Relaxed crystal structures

Ag2In2TeSe3 (C2), relaxed in r2SCANh:
{"group": "C2", "cell": {"a": 13.507, "b": 6.21, "c": 6.285, "beta": 116.93}, "sites": [["Ag", "4c", 0.1326, 0, 0.8695], ["In", "4c", 0.1275, 0.5199, 0.3859], ["Te", "2a", 0, 0.2575, 0], ["Se", "2b", 0, 0.7574, 0.5], ["Se", "4c", 0.2504, 0.265, 0.7379]]}
